Relaxed surfaces of STe3Zn4 (Pmn21)

Miller indices refer to the conventional cell with roughly a = 8.4 Å, b = 7.2 Å, c = 6.9 Å. A slab's termination, or an adsorbate's site, needn't be the most stable one. Unless it was free, the lattice is the bulk crystal's, which may come from another functional.

A (100) slab (4 S, 12 Te and 16 Zn atoms), relaxed in r2SCAN with the first 16 atoms held:
32
Lattice="6.8836 0 0 0 7.2399 0 0 0 29.0672" pbc="T T F"
S 6.882 1.238 11.316
Zn 4.525 1.257 11.316
Te 3.438 6.091 11.316
Zn 0.795 6.263 11.316
Zn 0.793 2.337 13.251
Te 3.434 2.387 13.422
Te 6.876 4.853 13.395
Zn 4.235 4.903 13.566
Zn 4.237 0.977 15.501
Te 6.879 1.149 15.501
Zn 1.083 5.983 15.501
S 3.44 6.002 15.501
Zn 4.235 4.903 17.436
Te 3.434 2.387 17.58
Te 6.876 4.853 17.608
Zn 0.793 2.337 17.752
Te 0.072 1.289 6.976
S 3.485 5.989 7.15
Zn 4.56 0.67 7.613
Zn 1.323 6.396 7.621
Zn 4.242 4.927 9.052
Te 3.442 2.411 9.192
Te 0.004 4.836 9.218
Zn 0.777 2.279 9.324
Te 3.413 6.126 19.622
S 6.875 1.243 19.688
Zn 4.488 1.314 19.781
Zn 0.74 6.208 19.783
Zn 1.064 2.712 21.139
Zn 4.505 4.468 21.285
Te 3.451 2.257 22.005
Te 0.04 4.937 21.971

A (110) slab (4 S, 12 Te and 16 Zn atoms), relaxed in r2SCAN:
32
Lattice="6.8836 0 0 0 11.0676 0 0 0 24.2116" pbc="T T F"
Te 3.44 10.311 6.967
Te 6.869 7.848 7.396
Zn 1.025 10.158 7.823
Te 3.436 3.257 8.155
Zn 4.449 8.276 8.169
Zn 4.378 0.888 8.807
S 6.817 0.764 8.999
Zn 1.097 2.755 9.016
Zn 1.018 7.112 9.686
S 3.393 7.077 9.841
Zn 4.136 4.806 10.14
Te 6.819 4.739 10.246
Zn 0.714 0.014 11.138
Te 3.378 11.045 11.122
Zn 4.166 8.534 11.534
Te 6.824 8.6 11.628
Te 3.382 4.037 12.584
Zn 0.724 4.103 12.677
Zn 4.155 1.556 13.074
Te 6.82 1.593 13.09
Te 3.377 7.899 13.966
Zn 0.694 7.832 14.071
S 6.835 5.561 14.37
Zn 4.459 5.526 14.525
S 3.376 0.806 15.212
Zn 4.539 9.883 15.195
Zn 0.936 0.682 15.404
Zn 1.007 4.362 16.043
Te 6.878 9.381 16.057
Zn 4.467 2.48 16.389
Te 3.427 4.79 16.816
Te 6.881 2.327 17.244

A (120) slab (8 S, 24 Te and 32 Zn atoms), relaxed in r2SCAN:
64
Lattice="6.8836 0 0 0 18.2407 0 0 0 26.9397" pbc="T T F"
Te 3.418 0.183 7.149
S 6.857 15.82 7.194
Te 6.881 4.801 7.737
Zn 4.712 16.275 7.693
Zn 1.07 17.667 7.875
Te 3.446 7.259 8.087
Te 0.054 11.847 8.401
Zn 4.467 4.956 8.621
Zn 1.012 6.889 8.843
Zn 0.635 14.373 8.894
Te 3.35 14.463 8.999
Zn 4.567 12.205 9.172
Zn 4.159 1.102 9.503
Te 6.835 1.016 9.622
Zn 1.025 3.441 9.725
S 3.401 3.338 9.886
Zn 4.48 8.128 10.337
S 6.853 8.172 10.456
Zn 0.72 10.457 10.529
Te 3.389 10.524 10.712
Te 6.823 15.366 11.285
Zn 4.175 15.287 11.411
Te 3.384 17.821 11.573
Zn 0.732 17.86 11.734
Zn 4.182 4.211 11.95
Te 6.837 4.308 12.001
Te 3.392 6.707 12.304
Zn 0.74 6.847 12.278
Te 6.832 11.506 12.864
Zn 4.189 11.677 12.968
Zn 1.029 13.883 13.156
S 3.388 13.902 13.163
Zn 4.471 0.516 13.784
S 6.83 0.496 13.777
Zn 0.748 2.722 13.971
Te 3.39 2.893 14.076
Te 6.834 7.692 14.636
Zn 4.181 7.552 14.662
Te 3.395 10.091 14.939
Zn 0.741 10.188 14.99
Zn 4.174 14.779 15.206
Te 6.826 14.818 15.367
Zn 0.733 17.353 15.529
Te 3.381 17.274 15.655
Te 6.831 3.875 16.227
Zn 4.162 3.942 16.41
S 3.412 6.227 16.484
Zn 1.039 6.271 16.603
S 6.843 11.061 17.054
Zn 4.467 10.958 17.215
Te 3.393 13.383 17.318
Zn 0.718 13.297 17.437
Zn 1.125 2.194 17.768
Te 6.792 18.176 17.941
Zn 4.077 0.026 18.046
Zn 4.454 7.51 18.096
Zn 1.025 9.443 18.319
Te 3.495 2.552 18.538
Te 0.004 7.14 18.853
Zn 4.512 14.972 19.064
Te 3.439 9.598 19.203
Zn 1.271 16.365 19.247
S 3.415 16.82 19.746
Te 6.86 14.216 19.79

A (010) slab (4 S, 12 Te and 16 Zn atoms), relaxed in r2SCAN:
32
Lattice="6.8836 0 0 0 8.3712 0 0 0 26.2733" pbc="T T F"
Te 0.073 2.079 6.921
Te 0.073 6.292 6.921
Zn 4.585 2.262 7.766
Zn 4.585 6.109 7.766
Zn 0.957 4.186 8.19
Te 3.369 0 8.34
S 3.413 4.186 8.332
Zn 0.641 0 8.428
Zn 4.187 4.186 10.582
Te 6.834 4.186 10.649
S 6.823 0 10.71
Zn 4.469 0 10.776
Zn 0.723 1.931 11.821
Zn 0.723 6.44 11.821
Te 3.367 2.091 11.929
Te 3.367 6.28 11.929
Te 6.809 2.094 14.344
Te 6.809 6.277 14.344
Zn 4.165 2.254 14.452
Zn 4.165 6.117 14.452
Zn 1.027 4.186 15.497
Te 3.392 0 15.624
S 3.381 4.186 15.564
Zn 0.745 0 15.691
Zn 4.083 4.186 17.845
S 6.855 0 17.941
Te 6.811 4.186 17.933
Zn 4.399 0 18.084
Zn 1.143 1.923 18.508
Zn 1.143 6.448 18.508
Te 3.515 2.107 19.352
Te 3.515 6.265 19.352
